Relaxed crystal structures

GaSnS3Cl (R-3), relaxed in r2SCAN+rVV10:
{"group": "R-3", "cell": {"a": 6.311, "c": 26.336}, "sites": [["Sn", "6c", 0, 0, 0.3324], ["Ga", "6c", 0, 0, 0.0786], ["Cl", "6c", 0, 0, 0.1601], ["S", "18f", 0.3557, -0.0029, 0.0588]]}

GaZrS3Br (R-3), relaxed in r2SCAN+rVV10:
{"group": "R-3", "cell": {"a": 6.407, "c": 26.963}, "sites": [["Zr", "6c", 0, 0, 0.3342], ["Ga", "6c", 0, 0, 0.0791], ["Br", "6c", 0, 0, 0.1636], ["S", "18f", 0.3453, 0.0012, 0.0541]]}

HgGaS2Cl (I-4), relaxed in r2SCAN+rVV10:
{"group": "I-4", "cell": {"a": 5.703, "c": 30.302}, "sites": [["Hg", "2a", 0, 0, 0], ["Hg", "2b", 0, 0, 0.5], ["Hg", "4f", 0, 0.5, 0.1073], ["Ga", "4f", 0, 0.5, 0.906], ["Ga", "4e", 0, 0, 0.1786], ["S", "8g", 0.2666, 0.2358, 0.0509], ["S", "8g", 0.7228, 0.224, 0.1399], ["Cl", "8g", 0.213, 0.2547, 0.2116]]}

Zn3GaS4Cl (I-4), relaxed in r2SCAN+rVV10:
{"group": "I-4", "cell": {"a": 5.353, "c": 52.072}, "sites": [["Zn", "2a", 0, 0, 0], ["Zn", "2b", 0, 0, 0.5], ["Zn", "4f", 0, 0.5, 0.0515], ["Zn", "4f", 0, 0.5, 0.948], ["Zn", "4e", 0, 0, 0.1039], ["Zn", "4e", 0, 0, 0.6033], ["Zn", "4f", 0, 0.5, 0.1568], ["Ga", "4f", 0, 0.5, 0.8433], ["Ga", "4e", 0, 0, 0.2058], ["S", "8g", 0.2509, 0.2492, 0.0259], ["S", "8g", 0.7524, 0.2506, 0.0777], ["S", "8g", 0.2548, 0.2487, 0.1293], ["S", "8g", 0.7394, 0.2535, 0.1805], ["Cl", "8g", 0.2396, 0.2515, 0.2258]]}

Cd3GaS4Cl (I-4), relaxed in r2SCAN+rVV10:
{"group": "I-4", "cell": {"a": 5.781, "c": 53.116}, "sites": [["Cd", "2a", 0, 0, 0], ["Cd", "2b", 0, 0, 0.5], ["Cd", "4f", 0, 0.5, 0.0553], ["Cd", "4f", 0, 0.5, 0.9433], ["Cd", "4e", 0, 0, 0.1127], ["Cd", "4e", 0, 0, 0.6112], ["Cd", "4f", 0, 0.5, 0.1684], ["Ga", "4f", 0, 0.5, 0.8351], ["Ga", "4e", 0, 0, 0.2101], ["S", "8g", 0.2526, 0.2477, 0.028], ["S", "8g", 0.7559, 0.2511, 0.084], ["S", "8g", 0.2688, 0.2385, 0.1398], ["S", "8g", 0.729, 0.2259, 0.1888], ["Cl", "8g", 0.2102, 0.2568, 0.2282]]}

Zn3GaS4Br (I-4), relaxed in r2SCAN+rVV10:
{"group": "I-4", "cell": {"a": 5.369, "c": 53.248}, "sites": [["Zn", "2a", 0, 0, 0], ["Zn", "2b", 0, 0, 0.5], ["Zn", "4f", 0, 0.5, 0.0502], ["Zn", "4f", 0, 0.5, 0.9493], ["Zn", "4e", 0, 0, 0.1012], ["Zn", "4e", 0, 0, 0.6007], ["Zn", "4f", 0, 0.5, 0.1527], ["Ga", "4f", 0, 0.5, 0.8472], ["Ga", "4e", 0, 0, 0.2012], ["S", "8g", 0.251, 0.2491, 0.0252], ["S", "8g", 0.7524, 0.2508, 0.0757], ["S", "8g", 0.2552, 0.2485, 0.126], ["S", "8g", 0.7417, 0.252, 0.1759], ["Br", "8g", 0.2522, 0.26, 0.2234]]}

HgGaS2Cl (Pmn21), relaxed in r2SCAN+rVV10:
{"group": "Pmn2_1", "cell": {"a": 3.737, "b": 11.317, "c": 5.789}, "sites": [["Hg", "2a", 0, 0.1306, 0], ["Ga", "2a", 0, 0.7394, -0.0169], ["S", "2a", 0, 0.9153, 0.7875], ["S", "2a", 0, 0.2877, 0.712], ["Cl", "2a", 0, 0.6039, 0.7203]]}

HgGa2S3Cl2 (Amm2), relaxed in r2SCAN+rVV10:
{"group": "Amm2", "cell": {"a": 3.67, "b": 17.975, "c": 5.669}, "sites": [["Hg", "2a", 0, 0, 0], ["S", "2b", 0.5, 0, 0.3339], ["Ga", "4e", 0.5, 0.1109, 0.5439], ["S", "4d", 0, 0.1216, 0.785], ["Cl", "4e", 0.5, 0.1931, 0.2692]]}

HgGa2S3Br2 (Amm2), relaxed in r2SCAN+rVV10:
{"group": "Amm2", "cell": {"a": 3.699, "b": 18.798, "c": 5.754}, "sites": [["Hg", "2a", 0, 0, 0], ["S", "2b", 0.5, 0, 0.3258], ["Ga", "4e", 0.5, 0.1057, 0.5368], ["S", "4d", 0, 0.1144, 0.774], ["Br", "4e", 0.5, 0.1922, 0.2573]]}

HgGaS2Cl (P21), relaxed in r2SCAN+rVV10:
{"group": "P2_1", "cell": {"a": 3.735, "b": 5.814, "c": 11.104, "beta": 99.49}, "sites": [["Hg", "2a", 0.8293, 0, 0.1367], ["Ga", "2a", 0.6128, 0.9824, 0.7329], ["S", "2a", 0.6996, 0.7856, 0.9139], ["S", "2a", 0.9021, 0.7095, 0.2976], ["Cl", "2a", 0.5449, 0.7141, 0.5958]]}

HgGaS2Cl (Cmc21), relaxed in r2SCAN+rVV10:
{"group": "Cmc2_1", "cell": {"a": 3.736, "b": 21.897, "c": 5.813}, "sites": [["Hg", "4a", 0, 0.3183, 0], ["Ga", "4a", 0, 0.1164, 0.9828], ["S", "4a", 0, 0.2069, 0.7856], ["S", "4a", 0, 0.3989, 0.7096], ["Cl", "4a", 0, 0.0479, 0.7141]]}

HgGaS2Cl (I-42d), relaxed in r2SCAN+rVV10:
{"group": "I-42d", "cell": {"a": 5.244, "c": 34.597}, "sites": [["Ga", "4a", 0, 0, 0], ["Ga", "4b", 0, 0, 0.5], ["Hg", "8c", 0, 0, 0.1717], ["S", "16e", 0.2826, 0.2173, 0.0389], ["Cl", "8d", 0.7199, 0.25, 0.125]]}

HgGaS2Cl (Pnnm), relaxed in r2SCAN+rVV10:
{"group": "Pnnm", "cell": {"a": 5.811, "b": 21.744, "c": 3.731}, "sites": [["Hg", "4g", 0.5245, 0.3183, 0], ["Ga", "4g", 0.5084, 0.1153, 0], ["S", "4g", 0.3114, 0.2065, 0], ["S", "4g", 0.2355, 0.3998, 0], ["Cl", "4g", 0.238, 0.0467, 0]]}

HgGaS2Cl (Pca21), relaxed in r2SCAN+rVV10:
{"group": "Pca2_1", "cell": {"a": 6.813, "b": 11.385, "c": 6.315}, "sites": [["Hg", "4a", 0.097, 0.13, 0], ["S", "4a", 0.0507, 0.0886, 0.3957], ["Ga", "4a", 0.5948, 0.2645, -0.0163], ["S", "4a", 0.5995, 0.2898, 0.345], ["Cl", "4a", 0.4029, 0.396, 0.8492]]}
